Relaxed point defects in In3GeCdN5 (C2221)

Each is one defect in a periodic cell, named by the atoms that it adds and removes. Nearby atoms may have rearranged, and its site needn't be the most stable one. Unless it was free, the lattice is the bulk crystal's, which may come from another functional.

N in place of one In atom (Cd8Ge8In23N41, charge +1, atomic moments summing to 0.8 μB), loosely relaxed in r2SCAN:
80
Lattice="-9.951 0 0 -4.9755 0 9.9311 -2.4878 11.789 -4.9656" pbc="T T T"
In -4.986 10.512 -3.812
In -9.954 10.511 -3.633
N -8.685 11.785 -2.477
N -6.032 9.356 -2.358
N -8.859 7.11 -2.306
N -3.92 7.108 -2.305
N -11.038 9.239 -2.327
Ge -4.978 8.238 -1.252
Cd -9.962 3.565 -1.163
Cd -4.97 3.599 -1.233
In -7.447 5.884 -1.234
In -2.498 5.873 -1.242
Ge -9.931 8.192 -1.212
In -12.377 10.471 -1.244
In -7.456 10.519 -1.24
N -11.034 7.101 -0.165
N -6.063 7.161 -0.167
N -3.903 9.372 -0.176
N -8.861 9.32 -0.133
N -1.461 2.523 0.091
N -6.391 2.47 0.165
N -8.519 4.686 0.179
N -3.598 4.698 0.182
N -9.155 0.054 0.392
In -4.983 1.26 1.243
Ge -2.495 3.563 1.214
In -9.963 5.87 1.242
In -4.985 5.933 1.242
Cd -12.453 8.195 1.224
In -14.935 10.604 1.243
In -9.961 10.564 1.247
N -9.949 0.679 1.259
Ge -7.471 3.571 1.266
Cd -7.473 8.196 1.265
N -10.776 0.051 2.098
N -3.579 2.469 2.324
N -11.405 4.686 2.305
N -6.373 4.698 2.307
N -8.5 2.54 2.412
N -8.891 7.098 2.65
N -11.062 9.315 2.621
N -13.864 7.161 2.656
N -6.07 9.376 2.662
In -7.502 1.226 3.724
In -2.423 1.3 3.651
Cd -9.968 3.573 3.656
Cd -4.996 3.598 3.721
In -12.476 5.883 3.719
In -7.473 5.877 3.73
Ge -14.947 8.241 3.739
Ge -9.992 8.188 3.701
In -12.464 10.521 3.723
In -7.549 10.471 3.736
N -11.064 7.105 4.794
N -6.051 7.11 4.794
N -8.886 9.234 4.814
N -13.889 9.358 4.843
N -3.711 0.039 4.885
N -8.8 0.004 4.986
N -11.238 11.783 4.964
N -11.35 2.483 5.101
N -6.389 2.468 5.104
N -13.531 4.663 5.143
N -8.554 4.661 5.134
In -9.988 1.289 6.248
In -4.956 1.29 6.168
Ge -12.45 3.56 6.208
Ge -7.474 3.552 6.209
In -14.934 5.882 6.225
In -9.963 5.881 6.196
Cd -7.475 8.144 6.209
Cd -12.447 8.192 6.209
N -13.549 2.485 7.319
N -8.557 2.466 7.313
N -11.367 4.66 7.276
N -6.393 4.66 7.282
N -6.143 0.006 7.432
N -11.236 0.041 7.532
In -7.439 1.231 8.699
In -12.518 1.304 8.765

N in place of one In atom (Cd8Ge8In23N41, charge -1, atomic moments summing to 0.7 μB), loosely relaxed in r2SCAN:
80
Lattice="-9.951 0 0 -4.9755 0 9.9311 -2.4878 11.789 -4.9656" pbc="T T T"
N -11.63 11.746 -4.562
In -4.989 10.504 -3.815
In -9.956 10.503 -3.628
N -13.261 11.747 -2.886
N -8.683 11.78 -2.476
N -6.045 9.352 -2.358
N -8.853 7.1 -2.299
N -3.917 7.115 -2.309
N -11.028 9.223 -2.314
Ge -4.976 8.245 -1.257
Cd -4.971 3.59 -1.232
In -7.444 5.871 -1.228
In -2.5 5.87 -1.243
Ge -9.925 8.181 -1.206
In -12.379 10.463 -1.245
In -7.454 10.534 -1.232
Cd -9.97 3.552 -1.141
N -11.029 7.093 -0.157
N -6.072 7.178 -0.178
N -3.906 9.367 -0.165
N -8.865 9.322 -0.129
N -1.512 2.558 0.066
N -6.383 2.482 0.162
N -8.506 4.687 0.193
N -3.627 4.736 0.182
N -9.957 0.635 1.245
In -4.984 1.261 1.243
Ge -2.515 3.573 1.185
In -9.962 5.852 1.246
In -4.988 5.97 1.243
Cd -12.445 8.201 1.223
In -14.934 10.625 1.245
In -9.964 10.589 1.245
Ge -7.457 3.572 1.302
Cd -7.478 8.2 1.267
N -3.588 2.483 2.327
N -11.419 4.687 2.297
N -6.347 4.735 2.306
N -8.46 2.556 2.422
N -8.894 7.094 2.646
N -11.058 9.321 2.619
N -13.853 7.176 2.664
N -6.066 9.37 2.652
In -2.386 1.273 3.601
Cd -9.951 3.555 3.629
In -7.497 1.257 3.719
Cd -5 3.593 3.72
In -12.479 5.875 3.716
In -7.47 5.874 3.73
Ge -14.944 8.247 3.743
Ge -9.999 8.179 3.696
In -12.469 10.536 3.719
In -7.545 10.465 3.734
N -11.068 7.098 4.791
N -6.051 7.117 4.796
N -8.895 9.223 4.802
N -13.877 9.352 4.846
N -3.709 0.051 4.886
N -8.799 0.007 4.971
N -11.236 11.779 4.962
N -11.361 2.491 5.082
N -6.373 2.473 5.131
N -13.533 4.664 5.147
N -8.552 4.676 5.137
In -10.003 1.288 6.23
In -4.943 1.288 6.188
Ge -12.447 3.56 6.211
Ge -7.472 3.567 6.21
In -14.934 5.885 6.224
In -9.96 5.882 6.195
Cd -12.448 8.187 6.211
Cd -7.474 8.151 6.209
N -13.537 2.489 7.336
N -8.573 2.473 7.286
N -11.361 4.664 7.273
N -6.391 4.676 7.28
N -6.149 0.005 7.446
N -11.238 0.055 7.535
In -7.448 1.261 8.698
In -12.562 1.273 8.82

Cd in place of one N atom (Cd9Ge8In24N39, charge +3), loosely relaxed in r2SCAN:
80
Lattice="-9.951 0 0 -4.9755 0 9.9311 -2.4878 11.789 -4.9656" pbc="T T T"
In -9.967 10.527 -3.763
In -4.948 10.58 -3.75
N -8.585 11.69 -2.538
N -8.902 7.175 -2.379
N -5.998 9.257 -2.403
N -3.882 7.056 -2.335
N -11.05 9.335 -2.349
In -7.455 6.005 -1.385
Cd -10.008 3.589 -1.27
Cd -4.908 3.629 -1.341
In -2.463 5.871 -1.261
Ge -9.967 8.245 -1.265
Ge -4.952 8.181 -1.274
In -7.367 10.388 -1.268
In -12.491 10.452 -1.238
N -11.028 7.118 -0.207
N -6.066 7.106 -0.199
N -8.878 9.332 -0.162
N -3.918 9.26 -0.143
N -3.775 0.011 -0.005
N -6.329 2.467 0.038
N -8.56 4.771 0.034
N -6.287 11.746 -0.013
N -8.752 0.066 0.059
N -3.578 4.661 0.143
N -1.366 2.49 0.184
N -11.315 11.597 0.157
Ge -7.256 3.807 0.833
In -4.958 1.28 1.239
Ge -2.503 3.57 1.223
In -9.953 5.95 1.22
In -4.925 5.951 1.193
Cd -12.437 8.188 1.218
Cd -7.446 8.221 1.221
In -14.927 10.535 1.237
In -9.904 1.339 1.356
In -9.931 10.421 1.386
N -3.563 2.482 2.339
N -6.423 4.667 2.27
N -11.428 4.77 2.252
N -11.135 0.005 2.502
N -13.662 11.769 2.486
N -13.892 7.145 2.633
N -8.882 7.146 2.621
N -6.091 9.339 2.635
N -11.089 9.236 2.681
Cd -7.997 3.035 3.202
In -2.522 1.171 3.72
Cd -4.902 3.591 3.722
In -12.504 5.983 3.725
In -7.467 6.021 3.704
Ge -14.952 8.256 3.711
In -12.448 10.519 3.73
Ge -9.95 8.209 3.751
In -7.457 10.547 3.765
Cd -10.446 3.771 3.884
In -7.263 0.572 4.013
N -11.007 7.071 4.794
N -6.054 7.133 4.788
N -13.85 9.306 4.803
N -8.855 9.305 4.821
N -6.448 2.413 4.981
N -8.535 4.581 4.998
N -13.517 4.686 5.136
N -11.444 2.394 5.184
Cd -12.425 8.217 6.149
In -9.961 1.24 6.235
In -4.964 1.24 6.199
Ge -7.469 3.516 6.187
Ge -12.494 3.554 6.241
In -14.943 5.913 6.187
In -9.931 5.876 6.183
Cd -7.469 8.201 6.216
N -11.364 4.663 7.25
N -6.409 4.656 7.204
N -8.523 2.441 7.283
N -13.585 2.481 7.318
N -6.174 0.001 7.45
In -12.475 1.192 8.646
In -7.431 1.222 8.718

Cd in place of one N atom (Cd9Ge8In24N39, charge -1), loosely relaxed in r2SCAN:
80
Lattice="-9.951 0 0 -4.9755 0 9.9311 -2.4878 11.789 -4.9656" pbc="T T T"
Cd -11.716 11.705 -4.513
In -4.939 10.578 -3.778
In -9.802 10.227 -3.591
N -8.663 11.72 -2.467
N -6.021 9.339 -2.374
N -8.852 7.073 -2.283
N -3.878 7.139 -2.306
N -11.032 9.152 -2.211
Cd -9.947 3.6 -1.28
Cd -4.964 3.577 -1.262
In -2.487 5.889 -1.253
Ge -4.956 8.252 -1.259
In -12.415 10.531 -1.304
In -7.448 5.833 -1.246
In -7.433 10.477 -1.21
Ge -9.929 8.116 -1.146
N -6.061 7.132 -0.232
N -3.877 9.352 -0.172
N -11.016 7.012 -0.106
N -8.852 9.271 -0.112
N -11.279 11.785 0.005
N -6.231 11.785 -0.013
N -1.594 2.642 0.052
N -6.331 2.521 0.175
N -8.524 4.636 0.189
N -3.66 4.768 0.152
In -5.006 1.219 1.237
Ge -2.675 3.632 1.214
In -5.016 5.981 1.229
Cd -7.486 8.092 1.198
Cd -12.45 8.185 1.192
In -9.995 10.532 1.212
Ge -7.391 3.611 1.276
In -9.955 5.806 1.277
In -14.892 10.588 1.252
In -10.182 2.052 1.497
N -11.03 0.113 2.339
N -3.644 2.477 2.339
N -11.369 4.539 2.306
N -6.355 4.744 2.329
N -8.459 2.641 2.502
N -5.986 9.192 2.529
N -8.649 11.713 2.459
N -13.807 7.085 2.63
N -11.077 9.277 2.599
N -8.901 7.068 2.653
In -7.579 10.161 3.514
In -7.459 1.177 3.738
In -2.504 1.236 3.695
Cd -5.022 3.587 3.746
In -12.46 5.819 3.689
In -7.455 5.908 3.749
Ge -10.047 8.138 3.695
Ge -14.869 8.171 3.712
In -12.446 10.514 3.716
Cd -9.933 3.695 3.936
N -11.057 6.999 4.769
N -6.024 7.117 4.791
N -13.733 9.192 4.81
N -8.971 9.177 4.802
N -11.236 11.779 4.951
N -6.384 2.448 5.125
N -11.365 2.463 5.097
N -13.536 4.673 5.118
N -8.489 4.732 5.21
In -4.962 1.246 6.213
In -9.979 1.265 6.239
Ge -12.449 3.577 6.173
Ge -7.443 3.551 6.227
In -14.92 5.9 6.211
Cd -12.356 8.103 6.241
Cd -7.446 8.215 6.193
In -9.936 5.923 6.251
N -13.538 2.525 7.247
N -8.539 2.46 7.306
N -11.351 4.654 7.251
N -6.378 4.682 7.277
N -11.204 0.047 7.527
In -7.442 1.18 8.669
In -12.546 1.347 8.752

Cd in place of one Ge atom (Cd9Ge7In24N40, charge -2), relaxed in r2SCAN:
80
Lattice="-9.951 0 0 -4.9755 0 9.9311 -2.4878 11.789 -4.9656" pbc="T T T"
N -6.268 11.729 -4.895
In -9.971 10.53 -3.749
In -4.958 10.533 -3.697
N -8.66 11.726 -2.551
N -13.625 11.781 -2.48
N -11.047 9.293 -2.351
N -3.914 7.109 -2.297
N -8.83 7.182 -2.286
N -6.047 9.296 -2.324
In -7.454 10.523 -1.259
Cd -9.928 3.611 -1.231
Cd -5.009 3.62 -1.22
In -7.477 5.894 -1.229
In -2.458 5.927 -1.222
Ge -4.974 8.21 -1.229
Ge -9.941 8.252 -1.226
In -12.441 10.492 -1.241
N -6.056 7.112 -0.161
N -11.013 7.18 -0.129
N -3.877 9.281 -0.135
N -8.868 9.362 -0.142
N -6.209 11.734 -0.012
N -11.266 11.784 -0.01
N -1.391 2.469 0.131
N -6.403 2.478 0.174
N -8.526 4.689 0.21
N -3.562 4.695 0.169
In -9.95 1.28 1.243
In -4.975 1.277 1.245
Ge -2.481 3.565 1.21
In -9.951 5.916 1.244
In -4.976 5.893 1.242
Cd -7.477 8.21 1.211
In -14.926 10.514 1.242
In -9.95 10.61 1.242
Ge -7.468 3.564 1.277
Cd -12.426 8.21 1.273
N -3.547 2.479 2.312
N -11.375 4.689 2.277
N -6.387 4.694 2.316
N -8.559 2.468 2.356
N -13.692 11.734 2.496
N -8.635 11.786 2.495
N -13.846 7.111 2.646
N -8.889 7.181 2.616
N -6.072 9.278 2.619
N -11.033 9.363 2.626
In -7.443 1.173 3.688
In -2.492 1.224 3.716
Cd -9.973 3.612 3.717
Cd -4.942 3.618 3.707
In -12.424 5.895 3.715
In -7.49 5.927 3.706
Ge -14.927 8.209 3.715
Ge -9.959 8.256 3.711
In -12.447 10.524 3.744
In -7.458 10.492 3.723
N -6.037 7.109 4.783
N -11.071 7.185 4.77
N -13.853 9.296 4.808
N -8.854 9.296 4.836
N -6.168 2.277 4.89
N -8.7 4.841 4.991
N -16.227 11.781 4.964
N -11.371 2.473 5.102
N -13.492 4.702 5.14
In -9.998 1.243 6.229
In -4.927 1.243 6.186
Cd -7.466 3.49 6.207
Ge -12.438 3.57 6.208
In -14.892 5.937 6.232
In -9.986 5.939 6.185
Cd -7.464 8.135 6.208
Cd -12.439 8.229 6.208
N -13.505 2.473 7.314
N -11.384 4.702 7.277
N -6.227 4.837 7.425
N -8.76 2.276 7.528
In -12.432 1.225 8.7
In -7.482 1.174 8.73

Cd in place of one Ge atom (Cd9Ge7In24N40, charge -1, atomic moments summing to 0.8 μB), relaxed in r2SCAN:
80
Lattice="-9.951 0 0 -4.9755 0 9.9311 -2.4878 11.789 -4.9656" pbc="T T T"
N -6.269 11.737 -4.913
In -9.969 10.536 -3.743
In -4.958 10.538 -3.703
N -8.66 11.736 -2.532
N -13.626 11.782 -2.481
N -3.908 7.104 -2.303
N -8.841 7.17 -2.293
N -11.047 9.299 -2.348
N -6.048 9.297 -2.33
In -7.457 10.512 -1.255
Cd -9.904 3.605 -1.209
Cd -5.032 3.624 -1.2
In -7.475 5.902 -1.227
In -2.469 5.916 -1.219
Ge -9.947 8.248 -1.231
Ge -4.97 8.212 -1.233
In -12.437 10.502 -1.238
N -6.053 7.117 -0.163
N -11.019 7.164 -0.142
N -8.871 9.347 -0.14
N -3.876 9.288 -0.139
N -6.223 11.74 -0.01
N -1.388 2.475 0.13
N -6.406 2.471 0.178
N -8.519 4.695 0.214
N -3.569 4.69 0.167
In -9.95 1.277 1.243
In -4.976 1.271 1.243
Ge -2.484 3.565 1.209
In -9.952 5.917 1.244
In -4.976 5.9 1.242
Cd -7.474 8.207 1.219
In -14.925 10.519 1.242
In -9.95 10.599 1.243
Ge -7.467 3.565 1.277
Cd -12.429 8.206 1.265
N -3.545 2.47 2.307
N -11.383 4.694 2.273
N -6.381 4.689 2.317
N -8.563 2.476 2.356
N -13.676 11.741 2.494
N -13.849 7.116 2.648
N -8.884 7.166 2.626
N -11.032 9.347 2.623
N -6.072 9.287 2.623
In -7.451 1.186 3.684
In -2.492 1.22 3.713
Cd -9.997 3.607 3.697
Cd -4.919 3.623 3.685
In -12.427 5.901 3.713
In -7.482 5.916 3.703
Ge -14.931 8.211 3.718
Ge -9.955 8.25 3.716
In -12.444 10.511 3.74
In -7.462 10.501 3.722
N -6.044 7.104 4.787
N -11.061 7.171 4.777
N -13.853 9.296 4.816
N -8.855 9.302 4.833
N -6.165 2.31 4.895
N -8.767 0.009 4.962
N -8.707 4.81 4.985
N -16.225 11.782 4.965
N -11.374 2.474 5.1
N -13.492 4.698 5.136
In -4.922 1.249 6.198
In -10.001 1.252 6.22
Cd -7.463 3.489 6.209
Ge -12.438 3.57 6.209
In -14.887 5.929 6.219
In -9.99 5.928 6.195
Cd -12.438 8.221 6.208
Cd -7.464 8.15 6.207
N -13.503 2.474 7.317
N -11.386 4.699 7.28
N -6.216 4.81 7.432
N -6.158 0.009 7.456
N -8.759 2.311 7.524
In -12.431 1.219 8.703
In -7.475 1.185 8.736

Cd in place of one In atom (Cd9Ge8In23N40, charge -1), relaxed in r2SCAN:
80
Lattice="-9.951 0 0 -4.9755 0 9.9311 -2.4878 11.789 -4.9656" pbc="T T T"
N -11.232 11.787 -4.948
In -9.949 10.558 -3.711
In -4.984 10.557 -3.738
N -13.65 11.786 -2.504
N -6.053 9.3 -2.351
N -8.881 7.085 -2.333
N -3.898 7.103 -2.306
N -11.04 9.292 -2.349
Ge -9.938 8.211 -1.252
Cd -9.952 3.602 -1.24
Cd -4.976 3.604 -1.24
In -7.465 5.896 -1.244
In -2.486 5.883 -1.239
Ge -4.974 8.219 -1.243
In -12.438 10.512 -1.249
In -7.468 10.497 -1.238
N -11.024 7.1 -0.186
N -6.051 7.112 -0.174
N -8.831 9.257 -0.192
N -3.89 9.302 -0.143
N -3.789 0.006 -0.002
N -6.38 2.486 0.134
N -1.406 2.498 0.148
N -8.54 4.685 0.171
N -3.568 4.679 0.18
In -9.953 1.282 1.241
In -4.977 1.283 1.241
Ge -7.464 3.57 1.234
Ge -2.492 3.569 1.249
In -9.954 5.905 1.242
In -4.978 5.908 1.242
Cd -12.416 8.201 1.239
Cd -7.492 8.203 1.243
In -14.927 10.556 1.241
Cd -9.953 10.59 1.241
N -8.55 2.498 2.333
N -3.575 2.485 2.349
N -11.367 4.684 2.312
N -6.387 4.68 2.303
N -6.166 0.005 2.482
N -6.064 9.301 2.624
N -13.856 7.111 2.657
N -8.882 7.1 2.668
N -11.075 9.255 2.672
In -7.472 1.227 3.72
In -2.484 1.219 3.723
Cd -9.954 3.601 3.722
Cd -4.978 3.604 3.723
In -12.442 5.895 3.727
In -7.469 5.883 3.722
Ge -14.931 8.22 3.726
Ge -9.968 8.211 3.735
In -12.436 10.495 3.719
In -7.467 10.511 3.73
N -11.026 7.085 4.814
N -6.058 7.103 4.787
N -13.853 9.301 4.834
N -8.866 9.293 4.831
N -8.817 0.067 4.89
N -3.776 -0.001 4.964
N -11.365 2.493 5.1
N -6.375 2.485 5.099
N -13.518 4.675 5.136
N -8.538 4.669 5.141
In -9.955 1.277 6.195
In -4.975 1.278 6.216
Ge -12.441 3.569 6.208
Ge -7.465 3.553 6.206
In -14.937 5.886 6.198
In -9.945 5.886 6.215
Cd -12.441 8.181 6.207
Cd -7.465 8.183 6.207
N -13.517 2.493 7.314
N -8.556 2.484 7.313
N -11.364 4.676 7.279
N -6.393 4.669 7.273
N -11.153 -0.001 7.45
N -6.112 0.067 7.522
In -12.444 1.221 8.691
In -7.458 1.227 8.692

Ge in place of one N atom (Cd8Ge9In24N39, charge +1), relaxed in r2SCAN:
80
Lattice="-9.951 0 0 -4.9755 0 9.9311 -2.4878 11.789 -4.9656" pbc="T T T"
In -5.048 10.486 -3.761
In -9.95 10.573 -3.692
N -3.809 11.684 -2.474
N -8.621 11.766 -2.46
N -8.898 7.143 -2.357
N -6.085 9.25 -2.366
N -3.874 7.113 -2.326
N -11.038 9.321 -2.335
Cd -4.909 3.658 -1.303
In -2.459 5.907 -1.255
In -7.421 5.987 -1.337
Ge -9.947 8.231 -1.253
Ge -4.955 8.231 -1.264
Cd -9.957 3.639 -1.21
In -12.443 10.51 -1.245
In -7.426 10.453 -1.226
N -11.012 7.12 -0.183
N -6.031 7.148 -0.197
N -8.854 9.287 -0.138
N -3.887 9.302 -0.149
N -8.768 0.026 0.041
N -1.516 2.509 0.029
N -6.278 11.759 0.027
N -6.278 2.525 0.073
N -8.475 4.798 0.072
N -11.259 11.65 0.137
N -3.55 4.722 0.161
In -10.265 1.156 1.124
Ge -7.282 3.761 1.073
Ge -2.524 3.571 1.211
In -9.919 5.913 1.21
In -4.893 6.014 1.206
Cd -12.406 8.216 1.216
Cd -7.444 8.17 1.238
In -14.917 10.539 1.247
In -4.97 1.285 1.252
In -9.92 10.456 1.32
N -3.566 2.49 2.342
N -11.368 4.694 2.269
N -6.268 4.794 2.257
Ge -8.585 2.44 2.458
N -13.668 11.785 2.505
N -8.656 11.763 2.511
N -8.867 7.102 2.647
N -6.062 9.303 2.631
N -13.812 7.181 2.666
N -11.047 9.262 2.673
In -2.537 1.193 3.727
Cd -4.99 3.601 3.709
In -12.472 5.917 3.723
In -7.424 5.905 3.679
Ge -14.926 8.24 3.74
Ge -9.942 8.185 3.734
In -12.46 10.495 3.717
In -7.457 10.483 3.743
Cd -10.237 3.77 3.929
In -7.302 1.002 4.031
N -11.011 7.071 4.792
N -6.046 7.111 4.784
N -13.864 9.331 4.843
N -8.862 9.275 4.829
N -11.269 11.78 4.957
N -8.507 4.623 5.059
N -13.515 4.671 5.137
N -11.438 2.425 5.156
N -6.261 2.464 5.187
In -9.981 1.241 6.205
Ge -7.43 3.531 6.192
Ge -12.47 3.568 6.246
In -14.933 5.893 6.194
In -9.905 5.908 6.201
Cd -12.454 8.173 6.157
Cd -7.434 8.195 6.205
In -4.904 1.249 6.301
N -8.568 2.477 7.242
N -11.338 4.693 7.237
N -6.406 4.686 7.25
N -13.521 2.513 7.386
In -7.54 1.197 8.62
In -12.425 1.243 8.725

Ge in place of one N atom (Cd8Ge9In24N39, charge +3), loosely relaxed in r2SCAN:
80
Lattice="-9.951 0 0 -4.9755 0 9.9311 -2.4878 11.789 -4.9656" pbc="T T T"
Ge -2.481 10.427 -3.947
In -5.285 10.591 -3.741
In -9.732 10.342 -3.525
N -13.435 11.601 -2.763
N -8.869 7.086 -2.28
N -3.917 7.067 -2.264
N -6.098 9.299 -2.304
N -11.038 9.218 -2.226
Cd -9.941 3.68 -1.289
Cd -4.988 3.612 -1.245
In -2.49 5.83 -1.176
In -7.433 5.864 -1.234
Ge -4.971 8.217 -1.23
In -7.468 10.501 -1.157
Ge -9.927 8.125 -1.139
In -12.396 10.468 -1.076
N -6.047 7.12 -0.169
N -11.031 7.053 -0.099
N -8.875 9.291 -0.095
N -3.898 9.298 -0.115
N -6.416 2.485 0.103
N -1.427 2.547 0.091
N -8.537 4.69 0.184
N -3.598 4.659 0.21
In -9.835 1.461 1.01
In -5.032 1.324 1.225
Ge -7.443 3.589 1.226
Cd -7.445 8.154 1.24
In -14.893 10.597 1.229
In -9.986 10.573 1.227
Ge -2.491 3.58 1.256
In -9.922 5.882 1.301
In -4.969 5.924 1.254
Cd -12.42 8.166 1.277
N -3.55 2.437 2.323
N -8.536 2.482 2.314
N -11.361 4.674 2.328
N -6.37 4.681 2.296
N -6.163 0.003 2.516
N -6.026 9.327 2.607
N -13.851 7.147 2.669
N -8.843 7.157 2.694
N -11.018 9.349 2.66
In -7.421 10.654 3.391
In -7.486 1.248 3.728
In -2.479 1.252 3.708
Cd -9.935 3.609 3.714
Cd -4.945 3.63 3.692
In -12.409 5.932 3.713
In -7.447 5.87 3.71
Ge -14.929 8.229 3.739
Ge -9.932 8.257 3.729
In -12.481 10.549 3.685
N -6.021 7.088 4.785
N -10.986 7.167 4.813
N -13.825 9.31 4.826
N -3.741 0.022 4.945
N -8.825 9.502 4.862
N -8.774 0.048 4.991
N -6.391 2.534 5.049
N -11.334 2.475 5.066
N -13.477 4.698 5.091
N -8.542 4.695 5.118
In -4.965 1.378 6.128
In -9.966 1.33 6.245
Ge -12.422 3.582 6.162
Ge -7.466 3.592 6.185
In -14.87 5.859 6.202
In -9.952 5.88 6.202
Cd -12.429 8.111 6.234
Cd -7.372 7.811 6.319
N -6.405 4.721 7.248
N -6.226 0.102 7.331
N -13.535 2.546 7.254
N -8.55 2.527 7.297
N -11.357 4.673 7.251
N -11.203 0.056 7.468
In -12.569 1.259 8.691
In -7.479 1.281 8.665
N -8.827 0.077 9.877

Ge in place of one N atom (Cd8Ge9In24N39, charge +5), loosely relaxed in r2SCAN:
80
Lattice="-9.951 0 0 -4.9755 0 9.9311 -2.4878 11.789 -4.9656" pbc="T T T"
In -9.968 10.506 -3.766
In -5.015 10.506 -3.745
N -13.662 11.733 -2.457
N -8.623 11.722 -2.547
N -6.05 9.229 -2.372
N -3.898 7.048 -2.341
N -8.898 7.148 -2.348
N -11.042 9.332 -2.34
In -7.46 5.965 -1.37
Cd -9.973 3.59 -1.272
Cd -4.934 3.63 -1.291
Ge -9.966 8.233 -1.256
Ge -4.974 8.163 -1.263
In -7.414 10.412 -1.269
In -2.484 5.898 -1.225
In -12.494 10.418 -1.226
N -11.04 7.127 -0.189
N -6.068 7.057 -0.178
N -8.889 9.33 -0.164
N -3.931 9.239 -0.137
N -8.746 0.023 0.01
N -3.78 0 0
N -6.296 11.747 -0.024
N -6.378 2.444 0.106
N -1.4 2.499 0.116
N -8.558 4.735 0.098
N -11.331 11.656 0.106
N -3.598 4.657 0.177
Ge -7.279 3.774 0.894
In -10.141 1.106 1.122
In -4.955 1.266 1.244
Ge -2.498 3.559 1.217
In -9.963 5.956 1.217
In -4.9 5.974 1.221
Cd -12.443 8.196 1.24
Cd -7.449 8.234 1.177
In -14.931 10.532 1.23
In -9.952 10.457 1.324
N -11.386 4.72 2.249
N -3.537 2.45 2.321
N -6.557 4.529 2.465
N -13.67 11.783 2.475
N -8.906 7.184 2.592
N -6.076 9.307 2.614
N -13.877 7.118 2.672
N -11.091 9.28 2.656
Ge -7.664 3.327 3.572
In -2.515 1.15 3.726
Cd -4.719 3.6 3.741
In -12.445 5.956 3.718
In -7.471 6.22 3.724
Ge -9.969 8.245 3.727
Ge -14.925 8.267 3.722
In -12.458 10.533 3.718
In -7.471 10.504 3.694
Cd -10.325 3.639 3.764
In -7.392 0.677 3.87
N -10.992 7.085 4.778
N -6.025 7.18 4.835
N -13.829 9.314 4.806
N -8.859 9.31 4.809
N -6.487 2.528 4.944
N -8.408 4.553 4.935
N -11.417 2.414 5.138
N -13.476 4.727 5.167
In -4.952 1.233 6.188
In -9.98 1.254 6.223
Ge -12.459 3.557 6.222
In -14.936 5.919 6.202
In -9.959 5.889 6.176
Cd -12.445 8.186 6.153
Cd -7.484 8.232 6.247
Ge -7.451 3.55 6.307
N -13.573 2.491 7.288
N -8.556 2.461 7.295
N -11.336 4.646 7.255
N -6.396 4.692 7.266
N -6.19 0.02 7.418
In -12.48 1.202 8.631
In -7.487 1.197 8.677

Ge in place of one N atom (Cd8Ge9In24N39, charge -1), loosely relaxed in r2SCAN:
80
Lattice="-9.951 0 0 -4.9755 0 9.9311 -2.4878 11.789 -4.9656" pbc="T T T"
In -4.96 10.578 -3.737
In -9.795 10.412 -3.599
N -8.558 11.774 -2.417
N -8.865 7.089 -2.3
N -3.87 7.126 -2.316
N -11.025 9.233 -2.283
N -6.041 9.302 -2.349
Cd -4.917 3.652 -1.268
In -7.458 5.853 -1.255
Ge -4.957 8.221 -1.25
In -12.45 10.524 -1.298
Cd -9.937 3.549 -1.221
In -2.471 5.891 -1.249
Ge -9.942 8.166 -1.203
In -7.405 10.482 -1.178
N -6.052 7.099 -0.221
N -3.879 9.31 -0.156
N -11.014 7.065 -0.144
N -8.859 9.276 -0.135
Ge -8.809 0.02 -0.005
N -6.29 2.575 0.146
N -1.504 2.563 0.139
N -6.269 11.775 0.086
N -8.53 4.663 0.169
N -3.584 4.748 0.181
In -4.974 1.275 1.236
Ge -7.439 3.585 1.25
In -9.953 5.844 1.248
In -5 5.935 1.233
Cd -7.482 8.111 1.198
Cd -12.452 8.172 1.211
In -10.022 10.538 1.168
Ge -2.562 3.611 1.252
In -14.891 10.554 1.271
In -10.122 1.486 1.436
N -11.382 4.664 2.318
N -6.385 4.721 2.312
N -3.612 2.507 2.365
N -8.523 2.593 2.429
N -8.762 11.751 2.401
N -6.041 9.2 2.539
N -1.315 0.038 2.57
N -13.846 7.104 2.635
N -8.893 7.082 2.649
N -11.057 9.276 2.593
In -7.618 10.304 3.539
In -7.421 1.234 3.685
Cd -5.008 3.626 3.734
In -12.464 5.889 3.7
In -7.461 5.903 3.734
Ge -14.907 8.203 3.715
Ge -10.012 8.167 3.701
In -12.431 10.501 3.717
In -2.572 1.253 3.793
Cd -9.951 3.682 3.779
N -11.043 7.047 4.778
N -6.044 7.119 4.794
N -13.76 9.219 4.815
N -8.955 9.223 4.816
N -8.741 0.014 4.873
N -11.242 11.786 4.959
N -11.349 2.512 5.089
N -6.365 2.48 5.116
N -13.53 4.712 5.116
N -8.509 4.707 5.173
In -9.889 1.304 6.128
Ge -12.434 3.616 6.161
Ge -7.438 3.57 6.213
In -14.931 5.905 6.213
In -9.927 5.921 6.216
Cd -12.388 8.136 6.229
Cd -7.449 8.232 6.185
In -4.986 1.269 6.261
N -13.51 2.554 7.245
N -11.344 4.689 7.25
N -8.529 2.488 7.301
N -6.363 4.669 7.29
N -11.029 0.003 7.361
In -12.261 1.369 8.545
In -7.449 1.209 8.692
